Relaxed structures: Sc2Rh5CuB2

One point defect at a time was put into Sc2Rh5CuB2: Sc-on-Rh antisite (4-fold site); Cu-on-Rh antisite (4-fold site). The perfect cell has 40 atoms. Its lattice was held, and the atoms relaxed.

Sc2Rh5CuB2 (P4/mbm), relaxed in r2SCAN+SOC:
{"group": "P4/mbm", "cell": {"a": 9.216, "c": 3.048}, "sites": [["B", "4g", 0.1268, 0.3732, 0], ["Cu", "2a", 0, 0, 0], ["Rh", "2c", 0, 0.5, 0.5], ["Rh", "8j", 0.0709, 0.2156, 0.5], ["Sc", "4g", 0.1752, 0.6752, 0]]}

A neutral Sc-on-Rh antisite (4-fold site) in Sc2Rh5CuB2 (P4/mbm), 40-atom cell, relaxed in r2SCAN:
{"group": "Cmmm", "cell": {"a": 13.034, "b": 13.034, "c": 6.094}, "sites": [["B", "8n", 0, 0.1247, 0.2503], ["B", "8o", 0.1319, 0.5, 0.2678], ["Cu", "8m", 0.25, 0.25, 0.2434], ["Rh", "2a", 0, 0, 0], ["Rh", "2c", 0, 0.5, 0.5], ["Rh", "2d", 0, 0, 0.5], ["Rh", "8p", 0.1063, 0.1771, 0], ["Rh", "8p", 0.1712, 0.393, 0], ["Rh", "8q", 0.1077, 0.1763, 0.5], ["Rh", "8q", 0.18, 0.3904, 0.5], ["Sc", "2b", 0, 0.5, 0], ["Sc", "8n", 0, 0.3175, 0.2572], ["Sc", "8o", 0.1744, 0, 0.2486]]}

A neutral Sc-on-Rh antisite (4-fold site) in Sc2Rh5CuB2 (P4/mbm), 40-atom cell, relaxed in PBEsol:
{"group": "Cmmm", "cell": {"a": 12.961, "b": 12.961, "c": 6.062}, "sites": [["B", "8n", 0, 0.1247, 0.2505], ["B", "8o", 0.1318, 0.5, 0.2671], ["Cu", "8m", 0.25, 0.25, 0.2432], ["Rh", "2a", 0, 0, 0], ["Rh", "2c", 0, 0.5, 0.5], ["Rh", "2d", 0, 0, 0.5], ["Rh", "8p", 0.1066, 0.1772, 0], ["Rh", "8p", 0.1716, 0.3928, 0], ["Rh", "8q", 0.1081, 0.1764, 0.5], ["Rh", "8q", 0.1798, 0.3899, 0.5], ["Sc", "2b", 0, 0.5, 0], ["Sc", "8n", 0, 0.3179, 0.2571], ["Sc", "8o", 0.1746, 0, 0.2487]]}

A neutral Sc-on-Rh antisite (4-fold site) in Sc2Rh5CuB2 (P4/mbm), 40-atom cell, relaxed in r2SCAN+SOC:
{"group": "Cmmm", "cell": {"a": 13.034, "b": 13.034, "c": 6.096}, "sites": [["B", "8n", 0, 0.1246, 0.2503], ["B", "8o", 0.1319, 0.5, 0.2677], ["Cu", "8m", 0.25, 0.25, 0.2434], ["Rh", "2a", 0, 0, 0], ["Rh", "2c", 0, 0.5, 0.5], ["Rh", "2d", 0, 0, 0.5], ["Rh", "8p", 0.1064, 0.1771, 0], ["Rh", "8p", 0.1712, 0.393, 0], ["Rh", "8q", 0.1077, 0.1763, 0.5], ["Rh", "8q", 0.18, 0.3904, 0.5], ["Sc", "2b", 0, 0.5, 0], ["Sc", "8n", 0, 0.3175, 0.2572], ["Sc", "8o", 0.1744, 0, 0.2486]]}

A neutral Cu-on-Rh antisite (4-fold site) in Sc2Rh5CuB2 (P4/mbm), 40-atom cell, relaxed in r2SCAN:
{"group": "Cmmm", "cell": {"a": 13.034, "b": 13.034, "c": 6.094}, "sites": [["B", "8n", 0, 0.1262, 0.2502], ["B", "8o", 0.125, 0.5, 0.2515], ["Cu", "2b", 0, 0.5, 0], ["Cu", "8m", 0.25, 0.25, 0.2473], ["Rh", "2a", 0, 0, 0], ["Rh", "2c", 0, 0.5, 0.5], ["Rh", "2d", 0, 0, 0.5], ["Rh", "8p", 0.1068, 0.1773, 0], ["Rh", "8p", 0.1715, 0.3939, 0], ["Rh", "8q", 0.1071, 0.1775, 0.5], ["Rh", "8q", 0.1766, 0.3928, 0.5], ["Sc", "8n", 0, 0.3237, 0.2514], ["Sc", "8o", 0.1762, 0, 0.25]]}

A neutral Cu-on-Rh antisite (4-fold site) in Sc2Rh5CuB2 (P4/mbm), 40-atom cell, relaxed in PBEsol:
{"group": "Cmmm", "cell": {"a": 12.961, "b": 12.961, "c": 6.062}, "sites": [["B", "8n", 0, 0.126, 0.2503], ["B", "8o", 0.1247, 0.5, 0.2513], ["Cu", "2b", 0, 0.5, 0], ["Cu", "8m", 0.25, 0.25, 0.2474], ["Rh", "2a", 0, 0, 0], ["Rh", "2c", 0, 0.5, 0.5], ["Rh", "2d", 0, 0, 0.5], ["Rh", "8p", 0.1072, 0.1773, 0], ["Rh", "8p", 0.1718, 0.3936, 0], ["Rh", "8q", 0.1074, 0.1775, 0.5], ["Rh", "8q", 0.1766, 0.3924, 0.5], ["Sc", "8n", 0, 0.3236, 0.2514], ["Sc", "8o", 0.1764, 0, 0.2499]]}

A neutral Cu-on-Rh antisite (4-fold site) in Sc2Rh5CuB2 (P4/mbm), 40-atom cell, relaxed in r2SCAN+SOC:
{"group": "Cmmm", "cell": {"a": 13.034, "b": 13.034, "c": 6.096}, "sites": [["B", "8n", 0, 0.1262, 0.2502], ["B", "8o", 0.125, 0.5, 0.2515], ["Cu", "2b", 0, 0.5, 0], ["Cu", "8m", 0.25, 0.25, 0.2473], ["Rh", "2a", 0, 0, 0], ["Rh", "2c", 0, 0.5, 0.5], ["Rh", "2d", 0, 0, 0.5], ["Rh", "8p", 0.1069, 0.1773, 0], ["Rh", "8p", 0.1715, 0.3939, 0], ["Rh", "8q", 0.1071, 0.1775, 0.5], ["Rh", "8q", 0.1766, 0.3928, 0.5], ["Sc", "8n", 0, 0.3237, 0.2514], ["Sc", "8o", 0.1762, 0, 0.25]]}
